Relaxed surfaces of BaIn2As2 (P63/mmc)

Miller indices refer to the conventional cell with roughly a = 4.3 Å, c = 18.4 Å. A slab's termination, or an adsorbate's site, needn't be the most stable one. Unless it was free, the lattice is the bulk crystal's, which may come from another functional.

A (10-10) slab (12 As, 6 Ba and 12 In atoms), relaxed in r2SCAN+rVV10:
30
Lattice="4.308 0 0 0 18.5711 0 0 0 28.2362" pbc="T T F"
In 2.154 12.547 8.702
In 2.154 15.309 8.702
As 0 11.114 9.036
As 0 16.742 9.036
Ba 2.154 0.384 10.331
Ba 2.154 8.902 10.331
In 0 12.493 11.582
In 0 15.364 11.582
As 0 2.197 11.694
As 0 7.088 11.694
As 2.154 11.346 12.709
As 2.154 16.511 12.709
In 2.154 3.239 12.95
In 2.154 6.046 12.95
Ba 0 0 14.118
Ba 0 9.286 14.118
In 2.154 12.525 15.286
In 2.154 15.332 15.286
As 2.154 2.06 15.528
As 2.154 7.225 15.528
As 0 11.483 16.542
As 0 16.374 16.542
In 0 3.207 16.654
In 0 6.078 16.654
Ba 2.154 9.669 17.905
Ba 2.154 18.187 17.905
As 0 1.829 19.201
As 0 7.457 19.201
In 2.154 3.262 19.534
In 2.154 6.024 19.534

A (10-11) slab (24 As, 12 Ba and 24 In atoms), relaxed in r2SCAN+rVV10 with the first 24 atoms held:
60
Lattice="8.6161 0 0 2.154 18.9421 0 0 0 28.3811" pbc="T T F"
As 2.154 5.302 12.167
As 6.462 5.302 12.167
In 4.308 1.229 12.618
In 8.616 1.229 12.618
In 4.308 3.956 13.166
In 8.616 3.956 13.166
In 2.154 10.577 13.227
In 6.462 10.577 13.227
Ba 4.308 16.738 13.196
Ba 8.616 16.738 13.196
In 2.154 13.305 13.775
In 6.462 13.305 13.775
As 4.308 9.232 14.225
As 8.616 9.232 14.225
As 2.154 18.58 14.835
As 6.462 18.58 14.835
Ba 2.154 6.899 15.025
Ba 6.462 6.899 15.025
As 4.308 14.16 15.216
As 8.616 14.16 15.216
As 4.308 4.567 15.825
As 8.616 4.567 15.825
In 2.154 0.494 16.275
In 6.462 0.494 16.275
As 5.257 15.782 8.084
As 7.672 15.787 8.088
Ba 6.461 18.638 9.194
Ba 2.151 17.483 9.49
In 4.481 14.254 10.123
In 8.443 14.254 10.124
In 4.331 11.454 10.251
In 8.593 11.454 10.25
As 2.154 9.927 10.561
As 6.463 9.872 10.553
As 2.095 0.362 11.204
As 6.52 0.361 11.204
Ba 4.305 7.454 11.294
Ba 8.619 7.451 11.291
As 2.155 14.926 11.476
As 6.462 14.956 11.744
In 2.154 3.278 16.819
In 6.462 3.279 16.819
In 8.573 9.65 16.948
In 4.352 9.651 16.948
Ba 2.154 15.887 16.889
Ba 6.462 15.9 16.865
In 3.595 12.307 16.964
In 9.328 12.307 16.963
As 2.155 8.449 17.963
As 6.462 8.479 18.007
As 4.314 17.604 18.523
As 8.61 17.603 18.524
Ba 4.3 6.342 18.776
Ba 8.624 6.343 18.777
In 2.154 18.865 19.262
In 6.462 18.871 19.272
As 2.153 4.041 19.609
As 6.463 4.05 19.606
In 4.311 2.595 19.711
In 8.613 2.59 19.707

A (21-30) slab (32 As, 16 Ba and 32 In atoms), relaxed in r2SCAN+rVV10:
80
Lattice="11.398 0 0 0 18.5711 0 0 0 27.5511" pbc="T T F"
As 4.954 11.211 8.302
As 4.954 16.646 8.302
In 2.803 12.548 8.566
In 2.803 15.308 8.566
Ba 7.272 0.211 8.691
Ba 7.272 9.074 8.691
As 9.715 2.015 9.247
As 9.715 7.271 9.247
As 0.826 11.219 9.715
As 0.826 16.637 9.715
In 10.015 12.56 9.88
In 10.015 15.297 9.88
Ba 3.251 0.175 10.106
Ba 3.251 9.11 10.106
In 0.223 3.282 10.329
In 0.223 6.004 10.329
As 5.693 2.13 10.65
As 5.693 7.155 10.65
In 5.659 12.51 10.575
In 5.659 15.346 10.575
In 8.112 3.237 11.105
In 8.112 6.048 11.105
As 8.072 11.303 11.082
As 8.072 16.554 11.082
Ba 10.566 0.054 11.661
Ba 10.566 9.232 11.661
In 1.652 12.516 12.106
In 1.652 15.341 12.106
As 1.667 2.124 12.242
As 1.667 7.161 12.242
As 4.078 11.377 12.521
As 4.078 16.479 12.521
In 4.194 3.241 12.602
In 4.194 6.044 12.602
Ba 6.492 0.11 13.052
Ba 6.492 9.176 13.052
In 8.944 12.523 13.434
In 8.944 15.334 13.434
As 8.961 2.193 13.576
As 8.961 7.092 13.576
As 11.392 11.479 13.975
As 11.392 16.378 13.975
In 0.012 3.238 14.118
In 0.012 6.048 14.118
Ba 2.463 9.395 14.499
Ba 2.463 18.461 14.499
In 4.762 12.527 14.949
In 4.762 15.33 14.949
As 4.878 2.092 15.03
As 4.878 7.194 15.03
As 7.288 11.41 15.309
As 7.288 16.447 15.309
In 7.304 3.23 15.445
In 7.304 6.055 15.445
Ba 9.788 9.339 15.89
Ba 9.788 18.517 15.89
In 0.844 12.523 16.446
In 0.844 15.334 16.446
As 0.884 2.017 16.469
As 0.884 7.268 16.469
As 3.262 11.416 16.902
As 3.262 16.441 16.902
In 3.297 3.225 16.976
In 3.297 6.061 16.976
In 8.732 12.567 17.222
In 8.732 15.289 17.222
Ba 5.705 9.461 17.445
Ba 5.705 18.396 17.445
In 10.338 3.274 17.671
In 10.338 6.011 17.671
As 8.129 1.934 17.836
As 8.129 7.352 17.836
As 10.638 11.3 18.304
As 10.638 16.556 18.304
Ba 1.684 9.497 18.86
Ba 1.684 18.36 18.86
In 6.153 3.263 18.985
In 6.153 6.023 18.985
As 4.001 1.926 19.249
As 4.001 7.36 19.249

A (20-21) slab (24 As, 12 Ba and 24 In atoms), relaxed in r2SCAN+rVV10 with the first 27 atoms held:
60
Lattice="4.308 0 0 2.154 37.329 0 0 0 29.38" pbc="T T F"
In 2.154 5.382 12.2
As 4.308 20.099 12.428
As 2.154 10.736 12.737
Ba 2.154 36.583 12.834
As 4.308 25.101 12.93
As 2.154 15.738 13.24
In 4.308 30.455 13.468
In 4.308 33.223 13.746
Ba 4.308 8.493 13.762
In 2.154 21.092 13.778
In 2.154 23.86 14.056
As 2.154 1.248 14.284
As 2.154 29.214 14.593
Ba 4.308 17.732 14.69
As 2.154 6.25 14.787
As 2.154 34.216 15.096
In 2.154 11.604 15.324
In 4.308 2.241 15.634
In 2.154 14.373 15.602
Ba 4.308 26.971 15.618
In 4.308 5.009 15.912
As 2.154 19.726 16.14
As 4.308 10.363 16.45
Ba 4.308 36.21 16.546
As 2.154 24.729 16.643
As 4.308 15.365 16.952
In 2.154 30.083 17.18
In 2.154 12.265 8.769
As 4.308 10.816 8.992
In 2.154 14.994 9.042
Ba 4.308 36.966 9.165
As 4.308 16.373 9.536
In 2.154 33.987 9.772
Ba 2.154 8.527 10.005
In 2.154 31.192 10.436
As 4.308 1.526 10.471
As 4.308 29.611 10.859
Ba 2.154 18.422 10.972
As 4.308 6.557 11.084
As 4.308 34.608 11.399
In 4.308 11.939 11.663
In 2.154 2.574 11.775
Ba 2.154 27.231 11.827
In 4.308 14.774 11.944
In 4.308 20.696 17.435
Ba 2.154 8.44 17.529
In 2.154 33 17.482
In 4.308 23.532 17.713
As 4.308 0.744 18.07
As 4.308 28.955 18.302
Ba 2.154 17.05 18.405
In 2.154 2.08 18.642
As 4.308 6.201 18.555
As 4.308 33.58 18.791
In 2.154 4.793 18.913
Ba 2.154 26.962 19.409
As 4.308 19.103 19.847
In 2.154 20.485 20.336
As 4.308 24.668 20.379
In 2.154 23.218 20.603
